Relaxed crystal structures

KLiNb2Se4 (P-3m1), relaxed in r2SCAN+rVV10:
{"group": "P-3m1", "cell": {"a": 3.551, "c": 14.816}, "sites": [["Li", "1a", 0, 0, 0], ["K", "1b", 0, 0, 0.5], ["Nb", "2c", 0, 0, 0.2258], ["Se", "2d", "1/3", "2/3", 0.1146], ["Se", "2d", "1/3", "2/3", 0.3362]]}

RbLiNb2Se4 (P-3m1), relaxed in r2SCAN+rVV10:
{"group": "P-3m1", "cell": {"a": 3.561, "c": 15.127}, "sites": [["Li", "1a", 0, 0, 0], ["Rb", "1b", 0, 0, 0.5], ["Nb", "2c", 0, 0, 0.2208], ["Se", "2d", "1/3", "2/3", 0.1121], ["Se", "2d", "1/3", "2/3", 0.3288]]}

RbNaNb2Se4 (P63/mmc), relaxed in r2SCAN+rVV10:
{"group": "P6_3/mmc", "cell": {"a": 3.58, "c": 31.537}, "sites": [["Na", "2a", 0, 0, 0], ["Rb", "2b", 0, 0, 0.25], ["Nb", "4e", 0, 0, 0.1166], ["Se", "4f", "1/3", "2/3", 0.0648], ["Se", "4f", "1/3", "2/3", 0.1682]]}

RbNaNb2Se4 (P-3m1), relaxed in r2SCAN+rVV10:
{"group": "P-3m1", "cell": {"a": 3.58, "c": 15.781}, "sites": [["Na", "1a", 0, 0, 0], ["Rb", "1b", 0, 0, 0.5], ["Nb", "2c", 0, 0, 0.2331], ["Se", "2d", "1/3", "2/3", 0.1296], ["Se", "2d", "1/3", "2/3", 0.3361]]}

RbNaNb2Se4 (R3m), relaxed in r2SCAN+rVV10:
{"group": "R3m", "cell": {"a": 3.584, "c": 47.159}, "sites": [["Na", "3a", 0, 0, 0], ["Rb", "3a", 0, 0, 0.1671], ["Nb", "3a", 0, 0, 0.0779], ["Nb", "3a", 0, 0, 0.922], ["Se", "3a", 0, 0, 0.3766], ["Se", "3a", 0, 0, 0.4456], ["Se", "3a", 0, 0, 0.5544], ["Se", "3a", 0, 0, 0.6233]]}

RbNaNb2Se4 (P21/m), relaxed in r2SCAN+rVV10:
{"group": "P2_1/m", "cell": {"a": 6.401, "b": 3.642, "c": 15.409, "beta": 96.71}, "sites": [["Na", "2e", 0.2201, 0.25, 0.0049], ["Rb", "2e", 0.7273, 0.25, 0.5085], ["Nb", "2e", 0.9334, 0.25, 0.2346], ["Nb", "2e", 0.55, 0.75, 0.2304], ["Se", "2e", 0.6127, 0.25, 0.1146], ["Se", "2e", 0.1295, 0.75, 0.1435], ["Se", "2e", 0.8695, 0.75, 0.35], ["Se", "2e", 0.3532, 0.25, 0.3196]]}
